Relaxed surfaces of SrSiO3 (P21/c)

Miller indices refer to the conventional cell with roughly a = 7.5 Å, b = 6.2 Å, c = 13.6 Å, beta = 116.8°. A slab's termination, or an adsorbate's site, needn't be the most stable one. Unless it was free, the lattice is the bulk crystal's, which may come from another functional.

A (100) slab with F added as an adsorbate (1 F, 48 O, 16 Si and 16 Sr atoms, net moment 0.9 μB), relaxed in r2SCAN with the first 60 atoms held:
81
Lattice="6.0794 0 0 0 13.4864 0 0 0 28.5594" pbc="T T F"
O 5.289 5.358 6.664
O 3.83 12.101 6.664
O 1.96 4.769 6.844
O 1.08 11.512 6.844
Si 0.545 5.164 7.452
Si 2.495 11.907 7.452
Sr 2.433 2.542 7.866
Sr 0.607 9.285 7.866
Sr 3.565 6.148 8.064
Sr 5.554 12.892 8.064
O 0.748 6.607 8.362
O 2.292 13.35 8.362
O 0.407 3.959 8.651
O 2.633 10.702 8.651
O 5.149 1.69 9.105
O 3.817 3.983 9.13
O 3.97 8.433 9.105
O 5.302 10.726 9.13
Si 5.216 3.259 9.41
Si 3.903 10.002 9.41
Si 2.099 0.084 10.012
Si 0.94 6.827 10.012
O 2.045 1.669 10.186
O 0.994 8.413 10.186
O 2.262 6.045 10.44
O 0.777 12.788 10.44
O 5.708 6.164 10.8
O 3.411 12.907 10.8
O 5.506 3.517 11.051
O 3.613 10.26 11.051
Sr 2.487 3.728 11.382
Sr 0.553 10.471 11.382
Sr 5.443 0.932 11.584
Sr 3.676 7.675 11.584
Si 5.542 4.96 11.945
Si 3.577 11.703 11.945
O 4.122 5.227 12.642
O 4.997 11.97 12.642
O 0.708 4.759 12.925
O 2.332 11.502 12.925
O 3.747 1.984 13.135
O 5.372 8.727 13.135
O 1.082 1.517 13.417
O 1.957 8.26 13.417
Si 2.503 1.783 14.115
Si 0.537 8.526 14.115
Sr 2.404 5.811 14.475
Sr 0.636 12.555 14.475
Sr 5.527 3.015 14.677
Sr 3.592 9.758 14.677
O 2.467 3.226 15.009
O 0.573 9.97 15.009
O 2.668 0.579 15.26
O 0.371 7.322 15.26
O 5.302 0.698 15.619
O 3.817 7.441 15.619
O 5.085 5.074 15.873
O 4.034 11.817 15.873
Si 5.139 6.659 16.047
Si 3.98 13.403 16.047
Si 2.189 3.477 16.646
Si 0.933 10.231 16.646
O 1.002 11.808 16.842
O 2.03 5.045 16.946
O 2.324 9.505 16.939
O 0.855 2.673 17.001
O 3.535 2.884 17.382
O 5.777 9.503 17.456
O 3.651 0.239 17.668
O 5.344 6.875 17.692
Sr 2.567 7.351 17.966
Sr 0.557 0.367 18.183
Sr 5.63 4.245 18.188
Sr 3.811 11.012 18.336
Si 3.643 1.669 18.528
Si 5.576 8.298 18.61
O 5.031 2.009 19.22
O 4.173 8.662 19.253
O 2.328 1.646 19.436
O 0.807 7.974 19.426
F 5.498 12.193 19.356

A (100) slab with F added as an adsorbate (1 F, 48 O, 16 Si and 16 Sr atoms, net moment 1 μB), relaxed in r2SCAN with the first 60 atoms held:
81
Lattice="6.0794 0 0 0 13.4864 0 0 0 28.5594" pbc="T T F"
O 5.289 5.358 6.664
O 3.83 12.101 6.664
O 1.96 4.769 6.844
O 1.08 11.512 6.844
Si 0.545 5.164 7.452
Si 2.495 11.907 7.452
Sr 2.433 2.542 7.866
Sr 0.607 9.285 7.866
Sr 3.565 6.148 8.064
Sr 5.554 12.892 8.064
O 0.748 6.607 8.362
O 2.292 13.35 8.362
O 0.407 3.959 8.651
O 2.633 10.702 8.651
O 5.149 1.69 9.105
O 3.817 3.983 9.13
O 3.97 8.433 9.105
O 5.302 10.726 9.13
Si 5.216 3.259 9.41
Si 3.903 10.002 9.41
Si 2.099 0.084 10.012
Si 0.94 6.827 10.012
O 2.045 1.669 10.186
O 0.994 8.413 10.186
O 2.262 6.045 10.44
O 0.777 12.788 10.44
O 5.708 6.164 10.8
O 3.411 12.907 10.8
O 5.506 3.517 11.051
O 3.613 10.26 11.051
Sr 2.487 3.728 11.382
Sr 0.553 10.471 11.382
Sr 5.443 0.932 11.584
Sr 3.676 7.675 11.584
Si 5.542 4.96 11.945
Si 3.577 11.703 11.945
O 4.122 5.227 12.642
O 4.997 11.97 12.642
O 0.708 4.759 12.925
O 2.332 11.502 12.925
O 3.747 1.984 13.135
O 5.372 8.727 13.135
O 1.082 1.517 13.417
O 1.957 8.26 13.417
Si 2.503 1.783 14.115
Si 0.537 8.526 14.115
Sr 2.404 5.811 14.475
Sr 0.636 12.555 14.475
Sr 5.527 3.015 14.677
Sr 3.592 9.758 14.677
O 2.467 3.226 15.009
O 0.573 9.97 15.009
O 2.668 0.579 15.26
O 0.371 7.322 15.26
O 5.302 0.698 15.619
O 3.817 7.441 15.619
O 5.085 5.074 15.873
O 4.034 11.817 15.873
Si 5.139 6.659 16.047
Si 3.98 13.403 16.047
Si 2.196 3.521 16.66
Si 0.874 10.233 16.65
O 0.758 2.846 16.888
O 2.164 5.096 16.93
O 2.283 9.543 16.947
O 0.902 11.811 16.925
O 3.429 2.769 17.427
O 5.699 9.524 17.427
O 3.644 0.083 17.677
O 5.333 6.875 17.698
Sr 0.819 0.648 17.75
Sr 2.526 7.351 17.987
Sr 5.344 4.133 18.179
Sr 3.712 10.942 18.259
Si 5.552 8.305 18.617
Si 3.834 1.121 18.975
O 5.26 1.767 19.134
O 4.14 8.703 19.232
O 2.45 1.939 19.256
O 0.805 8.106 19.407
F 3.688 13.374 20.064

A (100) slab (48 O, 16 Si and 16 Sr atoms), relaxed in HSE06+D4 with the first 60 atoms held:
80
Lattice="6.0794 0 0 0 13.4864 0 0 0 28.5594" pbc="T T F"
O 5.289 5.358 6.664
O 3.83 12.101 6.664
O 1.96 4.769 6.844
O 1.08 11.512 6.844
Si 0.545 5.164 7.452
Si 2.495 11.907 7.452
Sr 2.433 2.542 7.866
Sr 0.607 9.285 7.866
Sr 3.565 6.148 8.064
Sr 5.554 12.892 8.064
O 0.748 6.607 8.362
O 2.292 13.35 8.362
O 0.407 3.959 8.651
O 2.633 10.702 8.651
O 5.149 1.69 9.105
O 3.817 3.983 9.13
O 3.97 8.433 9.105
O 5.302 10.726 9.13
Si 5.216 3.259 9.41
Si 3.903 10.002 9.41
Si 2.099 0.084 10.012
Si 0.94 6.827 10.012
O 2.045 1.669 10.186
O 0.994 8.413 10.186
O 2.262 6.045 10.44
O 0.777 12.788 10.44
O 5.708 6.164 10.8
O 3.411 12.907 10.8
O 5.506 3.517 11.051
O 3.613 10.26 11.051
Sr 2.487 3.728 11.382
Sr 0.553 10.471 11.382
Sr 5.443 0.932 11.584
Sr 3.676 7.675 11.584
Si 5.542 4.96 11.945
Si 3.577 11.703 11.945
O 4.122 5.227 12.642
O 4.997 11.97 12.642
O 0.708 4.759 12.925
O 2.332 11.502 12.925
O 3.747 1.984 13.135
O 5.372 8.727 13.135
O 1.082 1.517 13.417
O 1.957 8.26 13.417
Si 2.503 1.783 14.115
Si 0.537 8.526 14.115
Sr 2.404 5.811 14.475
Sr 0.636 12.555 14.475
Sr 5.527 3.015 14.677
Sr 3.592 9.758 14.677
O 2.467 3.226 15.009
O 0.573 9.97 15.009
O 2.668 0.579 15.26
O 0.371 7.322 15.26
O 5.302 0.698 15.619
O 3.817 7.441 15.619
O 5.085 5.074 15.873
O 4.034 11.817 15.873
Si 5.139 6.659 16.047
Si 3.98 13.403 16.047
Si 2.172 3.49 16.642
Si 0.867 10.233 16.642
O 0.773 2.773 16.921
O 2.117 5.057 16.941
O 2.267 9.516 16.921
O 0.923 11.8 16.941
O 3.436 2.784 17.401
O 5.684 9.527 17.401
O 3.793 0.135 17.691
O 5.326 6.878 17.691
Sr 0.52 0.606 17.978
Sr 2.52 7.349 17.978
Sr 5.457 4.196 18.171
Sr 3.663 10.939 18.171
Si 3.58 1.577 18.59
Si 5.539 8.32 18.59
O 4.993 1.978 19.193
O 4.126 8.721 19.193
O 2.246 1.371 19.372
O 0.794 8.114 19.372
